Relaxed structures from a DFT study of an O vacancy near the interface of amorphous HfO2 on amorphous InGaZn4O7

They can include metastable forms and reference structures, such as a clean host or a free molecule. Learned potentials proposed many of the starting structures, and made any amorphous part.

A reaction's end (Ga11HHf40In11O156Zn44, charge +1), relaxed in HSE06:
263
Lattice="11 0 0 0 11 0 0 0 26.5684" pbc="T T T"
H 4.293 8.711 0.155
O 3.054 6.601 0.579
O 0.015 7.148 0.559
In 1.427 2.553 0.847
O 6.616 8.907 0.903
O 9.675 9.485 0.873
Zn 0.119 10.804 1.019
Zn 7.328 7.073 1.125
O 6.154 5.52 1.321
Zn 5.899 1.766 1.435
O 1.407 4.538 1.43
Zn 2.809 8.369 1.419
O 1.853 9.975 1.415
O 5.118 10.949 1.477
In 7.925 10.429 1.575
O 10.843 1.596 2
Zn 4.412 6.031 1.956
Zn 3.28 0.088 2.149
Zn 10.178 7.901 2.19
O 7.798 1.381 2.262
O 2.593 1.88 2.464
O 5.38 3.204 2.575
Zn 5.474 9.174 2.583
O 8.87 4.096 2.692
Zn 6.891 4.351 2.713
Ga 9.266 2.332 2.757
O 8.426 7.245 2.774
O 4.175 7.823 2.833
Zn 1.465 5.189 3.202
O 3.458 5.429 3.598
O 7.028 9.945 3.567
Zn 0.96 1.862 3.715
In 3.718 3.221 3.721
O 0.102 6.508 3.655
O 10.256 9.17 3.914
O 3.989 10.568 3.983
In 9.022 5.697 4.123
Zn 5.773 0.255 4.405
O 1.709 3.552 4.411
O 9.949 1.868 4.49
Zn 8.219 8.686 4.452
O 7.072 4.88 4.62
Ga 3.595 7.044 4.606
O 2.176 8.361 4.578
Zn 10.146 10.937 4.734
Ga 0.392 7.95 4.776
O 4.997 2.089 5.035
O 1.281 0.314 5.086
Ga 2.738 10.036 5.162
Zn 6.354 3.373 5.51
O 8.272 7.187 5.665
O 5.055 7.416 5.655
Zn 1.039 4.695 5.904
O 10.037 4.962 5.85
Zn 9.565 3.063 6.092
Zn 6.509 6.156 6.079
O 8.887 10.401 6.103
O 2.389 6.099 6.248
O 6.009 10.864 6.373
Ga 1.187 1.352 6.647
O 0.075 7.928 6.574
O 7.769 2.423 6.724
Zn 4.671 1.323 6.776
Zn 5.355 8.99 6.752
Ga 7.687 0.513 6.94
O 0.469 3 6.91
O 5.355 4.532 6.894
O 3.301 9.515 6.872
In 9.453 6.568 7.323
O 2.851 1.133 7.399
Zn 10.187 9.568 7.369
Zn 3.697 5.305 7.498
Zn 1.984 7.665 7.554
O 0.097 0.309 7.7
O 7.629 5.535 7.991
In 6.573 3.68 8.433
O 6.337 8.349 8.353
O 5.241 2.04 8.502
Ga 2.669 10.467 8.468
O 7.698 0.269 8.746
Zn 0.639 3.893 8.715
O 10.677 5.578 8.727
O 9.387 8.393 8.743
O 3.483 6.905 8.848
O 1.452 9.105 8.822
O 2.608 4.159 8.896
Zn 3.318 2.366 9.215
Ga 0.25 0.925 9.439
Zn 4.634 8.359 9.469
Zn 5.742 0.548 9.613
In 6.747 6.472 9.615
O 4.194 10.257 9.594
O 2.05 0.781 9.823
O 10.698 2.595 9.81
In 7.702 9.354 9.798
O 5.352 4.915 10.029
In 10.932 8.944 10.281
Zn 8.255 1.366 10.429
O 7.365 3.136 10.401
O 10.123 10.875 10.378
In 3.303 5.523 10.452
Ga 10.28 5.93 10.461
O 8.434 6.128 10.878
O 6.069 8.003 10.854
O 4.075 2.098 11.04
O 0.523 7.138 11.06
O 6.906 10.992 11.084
Zn 5.568 3.363 11.362
O 8.933 8.875 11.482
In 3.333 10.992 11.53
Zn 8.429 4.279 11.632
O 10.428 4.567 11.711
Zn 10.771 2.637 11.768
O 1.601 9.826 11.934
O 3.708 6.94 12.042
O 2.31 4.615 12.08
Zn 2.051 7.974 12.163
Zn 9.431 10.627 12.232
O 9.084 1.608 12.282
Zn 2.75 2.681 12.403
Zn 8.304 7.397 12.545
Ga 5.166 7.961 12.563
O 4.714 9.749 12.585
Zn 6.375 10.791 12.935
O 1.022 1.851 12.978
Zn 0.557 5.46 13.075
O 5.147 4.021 13.168
O 6.539 7.04 13.416
O 3.721 0.952 13.452
O 8.185 4.112 13.557
Zn 3.484 5.11 13.628
Zn 1.05 10.877 13.693
O 6.545 1.623 13.777
Ga 8.27 2.282 13.846
O 1.393 7.134 13.774
O 9.551 6.674 13.885
O 10.205 9.985 13.876
Zn 6.495 5.096 13.97
Zn 10.749 8.135 14.327
O 7.164 9.6 14.285
O 2.956 3.209 14.411
O 10.932 4.281 14.645
Zn 4.074 10.271 14.602
Hf 4.811 2.239 14.672
O 4.512 8.211 14.723
O 2.185 9.74 14.902
Hf 1.135 2.701 14.986
O 9.297 1.537 15.172
Hf 9.283 5.276 15.353
O 3.104 5.768 15.439
Hf 2.575 7.725 15.42
Hf 8.74 10.339 15.366
Hf 6.501 7.854 15.519
O 0.969 0.871 15.605
O 7.266 5.906 15.61
O 4.776 0.695 16.012
O 5.103 3.772 16.033
O 8.468 8.36 16.11
O 8.202 3.779 16.237
O 0.64 7.966 16.159
O 7.544 0.467 16.555
O 10.24 10.017 16.625
O 1.827 3.318 16.818
Hf 1.302 10.282 16.863
O 5.383 6.566 17.021
O 5.869 9.101 17.006
Hf 3.392 4.623 17.102
O 9.825 6.043 17.142
Hf 8.741 2.078 17.203
O 2.9 8.757 17.196
Hf 6.594 4.715 17.366
Hf 10.076 8.056 17.448
Hf 5.85 0.063 17.656
O 1.931 0.7 18.085
O 10.247 3.515 18.064
Hf 4.472 7.923 18.189
O 10.139 1.042 18.306
O 7.242 2.833 18.315
O 2.981 6.206 18.313
Hf 0.906 2.307 18.52
O 4.881 4.245 18.494
O 0.31 9.397 18.649
O 7.679 5.772 18.739
O 8.753 8.651 18.934
O 7.48 0.249 19.02
O 4.72 9.877 18.955
O 5.091 1.479 19.217
O 2.315 3.781 19.237
Hf 9.537 5.085 19.188
O 0.33 6.869 19.387
Hf 9.36 10.601 19.56
O 5.669 7.448 19.843
Hf 4.185 3.216 20.085
Hf 1.878 5.677 20.065
Hf 7.197 1.966 20.28
Hf 7.676 7.712 20.337
O 8.633 3.61 20.382
Hf 1.053 8.738 20.364
O 0.613 1.984 20.53
Hf 4.332 10.956 20.538
O 2.784 7.575 20.583
O 2.382 10.289 20.554
O 10.93 4.661 20.743
O 8.963 1.1 20.85
O 8.979 6.389 20.936
O 5.897 3.378 21.117
O 10.865 10.316 21.061
O 3.314 1.646 21.177
O 3.599 5.011 21.174
O 8.351 9.497 21.305
O 6.154 0.492 21.424
Hf 9.99 2.708 21.575
Hf 4.699 7.384 21.651
Hf 1.566 0.682 21.822
O 4.693 9.444 21.894
O 10.928 7.979 22.105
O 6.689 8.004 22.227
O 1.416 5.967 22.306
Hf 10.261 5.859 22.421
O 7.867 2.51 22.7
O 5.739 5.87 22.655
Hf 6.535 10.075 22.732
Hf 9.861 9.85 22.85
O 10.845 1.156 22.952
O 1.79 3.332 23.027
Hf 6.56 4.052 22.962
O 1.63 9.729 23.005
Hf 3.028 4.743 23.135
O 10.312 3.925 23.202
O 3.549 7.261 23.315
O 8.282 5.488 23.439
Hf 1.522 7.722 23.48
O 4.649 3.47 23.638
O 8.265 10.875 23.565
O 2.344 1.013 23.778
O 8.771 8.304 23.859
Hf 7.113 7.039 24.11
O 5.74 0.495 24.227
Hf 0.57 2.49 24.473
O 10.988 6.721 24.516
O 5.745 8.71 24.635
Hf 7.786 1.512 24.655
O 10.806 9.622 24.74
Hf 4.031 1.899 24.845
Zn 9.162 4.145 24.899
O 2.546 5.736 24.862
O 7.198 3.573 24.965
Hf 1.825 10.452 24.989
O 9.554 2.11 25.119
O 5.59 6.069 25.274
O 2.258 8.462 25.264
Hf 4.014 7.266 25.372
O 2.43 2.894 25.625
O 3.667 0.004 25.737
O 0.037 4.121 25.747
Hf 9.842 8.084 25.67
O 8.19 6.971 25.937
O 0.81 0.9 26.039
Hf 5.553 10.223 26.057
O 7.291 0.313 26.289
O 5.164 2.527 26.342
Zn 5.91 4.361 26.27
Hf 1.151 5.684 26.364

A reaction's end (Ga11HHf40In11O156Zn44, charge +1), relaxed in HSE06:
263
Lattice="11 0 0 0 11 0 0 0 26.5684" pbc="T T T"
O 3.056 6.637 0.506
O 0.043 7.175 0.574
O 6.524 8.785 0.789
In 1.472 2.502 0.866
O 9.563 9.475 0.899
Zn 0.012 10.818 0.986
Zn 7.398 6.934 1.107
O 1.863 10.024 1.184
O 6.122 5.488 1.262
O 5.224 10.969 1.348
Zn 5.882 1.786 1.427
O 1.456 4.512 1.381
Zn 2.685 8.366 1.362
H 5.7 8.603 1.353
In 7.731 10.338 1.68
O 10.824 1.583 1.983
Zn 4.426 6.128 1.952
O 4.47 8.094 2.134
Zn 3.405 10.993 2.079
Zn 10.139 7.915 2.215
O 7.729 1.312 2.352
O 2.626 1.771 2.461
O 5.316 3.24 2.494
O 8.825 4.047 2.681
Zn 6.859 4.337 2.693
O 8.419 7.18 2.716
Ga 9.232 2.283 2.771
Zn 1.435 5.205 3.139
O 3.436 5.562 3.564
O 0.085 6.501 3.641
Zn 0.966 1.831 3.694
In 3.701 3.221 3.693
Zn 5.279 8.779 3.692
O 6.957 9.829 3.653
O 10.268 9.159 3.923
O 4.051 10.431 3.979
In 8.991 5.688 4.102
Zn 5.824 0.367 4.341
O 1.699 3.573 4.325
O 9.969 1.851 4.487
O 2.222 8.285 4.499
O 7.016 4.918 4.575
Zn 8.29 8.837 4.708
Ga 0.405 7.933 4.766
Zn 10.205 10.935 4.753
O 5.001 2.108 4.999
Ga 3.384 6.809 4.955
O 1.312 0.277 5.069
Ga 2.739 9.983 5.171
O 5.049 7.58 5.332
Zn 6.357 3.405 5.517
O 8.246 7.184 5.684
O 10.013 4.952 5.83
Zn 0.991 4.633 5.853
Zn 6.503 6.199 6.048
Zn 9.563 3.043 6.09
O 8.895 10.343 6.087
O 2.393 6.009 6.332
O 6.012 10.87 6.323
Ga 1.204 1.337 6.633
O 0.116 7.896 6.573
O 7.765 2.409 6.704
Zn 4.681 1.326 6.753
Zn 5.326 9.032 6.78
Ga 7.689 0.497 6.914
O 0.489 2.993 6.895
O 5.383 4.646 6.877
O 3.306 9.458 6.871
In 9.456 6.545 7.332
O 2.864 1.086 7.379
Zn 10.246 9.551 7.407
Zn 3.709 5.201 7.646
O 0.058 0.338 7.671
Zn 1.853 7.575 7.734
O 7.7 5.485 8.027
O 6.299 8.28 8.292
In 6.63 3.651 8.409
O 5.233 2.054 8.483
Ga 2.67 10.446 8.463
O 7.677 0.243 8.719
Zn 0.639 3.892 8.705
O 10.777 5.635 8.721
O 9.39 8.389 8.751
O 1.383 9.147 8.825
O 2.606 4.128 8.947
O 3.407 6.889 8.883
Zn 3.321 2.334 9.224
Ga 0.243 0.933 9.418
Zn 4.622 8.329 9.44
Zn 5.745 0.541 9.585
In 6.756 6.436 9.606
O 4.192 10.236 9.587
O 2.044 0.775 9.81
O 10.693 2.605 9.801
In 7.692 9.336 9.781
O 5.33 4.913 10.03
In 10.905 8.968 10.337
Zn 8.265 1.362 10.412
O 7.371 3.132 10.415
O 10.102 10.91 10.377
In 3.296 5.51 10.509
Ga 10.304 5.94 10.454
O 6.074 8.008 10.816
O 8.456 6.139 10.88
O 4.072 2.089 11.052
O 0.531 7.154 11.084
O 6.91 10.996 11.074
Zn 5.572 3.356 11.351
O 8.932 8.896 11.492
In 3.34 10.994 11.524
Zn 8.445 4.28 11.62
O 10.442 4.573 11.706
Zn 10.777 2.639 11.756
O 1.6 9.837 11.942
O 2.296 4.619 12.128
O 3.717 6.939 12.08
Zn 2.063 7.984 12.169
Zn 9.401 10.655 12.237
O 9.087 1.628 12.29
Zn 2.755 2.682 12.413
Zn 8.316 7.397 12.531
Ga 5.186 7.975 12.518
O 4.717 9.752 12.587
Zn 6.374 10.812 12.922
O 1.021 1.857 12.986
Zn 0.568 5.473 13.072
O 5.15 4.027 13.172
O 6.54 7.067 13.405
O 3.73 0.959 13.461
O 8.197 4.138 13.56
Zn 3.498 5.12 13.647
Zn 1.05 10.89 13.686
O 6.553 1.637 13.782
Ga 8.273 2.307 13.842
O 1.391 7.158 13.786
Zn 6.502 5.119 13.944
O 9.552 6.699 13.888
O 10.2 10.011 13.879
Zn 10.749 8.161 14.316
O 7.153 9.623 14.288
O 2.96 3.216 14.428
Zn 4.075 10.283 14.601
Hf 4.816 2.253 14.668
O 10.937 4.303 14.651
O 4.504 8.238 14.762
O 2.18 9.767 14.911
Hf 1.129 2.712 14.977
O 9.306 1.571 15.175
Hf 9.284 5.293 15.336
O 3.101 5.788 15.45
Hf 2.572 7.747 15.418
Hf 8.733 10.366 15.358
Hf 6.496 7.878 15.503
O 0.957 0.892 15.626
O 7.264 5.931 15.596
O 4.772 0.714 16.016
O 5.106 3.791 16.04
O 8.463 8.385 16.103
O 8.201 3.809 16.24
O 0.633 8.012 16.164
O 7.531 0.507 16.529
O 10.216 10.051 16.641
O 1.823 3.326 16.814
Hf 1.289 10.296 16.86
O 5.395 6.587 17.021
O 5.878 9.121 17.01
Hf 3.392 4.625 17.09
O 9.825 6.065 17.134
Hf 8.743 2.099 17.189
O 2.89 8.771 17.207
Hf 6.594 4.756 17.352
Hf 10.057 8.081 17.431
Hf 5.849 0.085 17.64
O 1.936 0.698 18.1
O 10.251 3.537 18.061
Hf 4.476 7.95 18.17
O 10.147 1.069 18.298
O 7.245 2.876 18.305
O 2.979 6.217 18.305
Hf 0.911 2.313 18.503
O 4.887 4.28 18.492
O 7.686 5.822 18.748
O 0.293 9.414 18.658
O 8.743 8.665 18.934
O 4.713 9.895 18.947
O 7.5 0.29 18.985
O 5.073 1.498 19.181
O 2.32 3.788 19.213
Hf 9.551 5.11 19.167
O 0.329 6.883 19.394
Hf 9.368 10.623 19.545
O 5.67 7.481 19.838
Hf 1.892 5.692 20.03
Hf 4.191 3.225 20.056
Hf 7.216 2.023 20.236
Hf 7.679 7.703 20.314
O 8.64 3.644 20.378
Hf 1.042 8.746 20.363
O 0.62 1.991 20.524
Hf 4.319 10.977 20.519
O 2.784 7.588 20.588
O 2.382 10.29 20.589
O 10.937 4.668 20.726
O 8.965 1.131 20.825
O 8.99 6.405 20.932
O 5.896 3.389 21.103
O 10.862 10.326 21.063
O 3.32 1.661 21.178
O 3.575 4.989 21.152
O 6.17 0.535 21.338
O 8.35 9.528 21.289
Hf 9.996 2.723 21.557
Hf 4.714 7.44 21.64
Hf 1.568 0.706 21.828
O 4.728 9.493 21.901
O 10.92 7.981 22.12
O 1.4 5.969 22.303
O 6.697 8.062 22.258
Hf 10.267 5.856 22.397
O 5.803 5.902 22.536
Hf 6.657 10.149 22.587
O 7.862 2.535 22.687
Hf 6.551 4.076 22.95
Hf 9.943 9.87 22.889
O 10.841 1.148 22.954
O 1.769 3.272 22.994
O 1.548 9.73 23.04
Hf 2.982 4.71 23.078
O 10.306 3.932 23.188
O 3.539 7.164 23.273
O 8.296 5.52 23.434
Hf 1.523 7.716 23.489
O 8.335 10.921 23.517
O 4.636 3.482 23.6
O 2.348 0.976 23.791
O 8.752 8.367 23.908
Hf 7.126 7.043 24.089
O 5.813 0.458 24.163
Hf 0.55 2.479 24.483
O 0.007 6.755 24.539
Hf 7.808 1.526 24.64
Hf 4 1.923 24.798
O 2.521 5.673 24.832
O 5.548 8.573 24.843
O 10.83 9.623 24.818
O 7.23 3.571 24.948
Zn 9.163 4.172 24.89
O 9.567 2.117 25.117
O 5.609 5.923 25.133
Hf 1.845 10.443 25.051
O 2.408 8.47 25.236
Hf 4.033 7.11 25.288
O 2.44 2.892 25.615
O 3.715 0.012 25.706
O 0.023 4.141 25.716
Hf 9.823 8.102 25.714
O 8.197 6.929 25.913
O 0.799 0.926 26.029
Hf 5.617 10.327 25.96
O 7.386 0.249 26.251
O 5.215 2.461 26.26
Zn 5.93 4.304 26.261
Hf 1.135 5.678 26.346
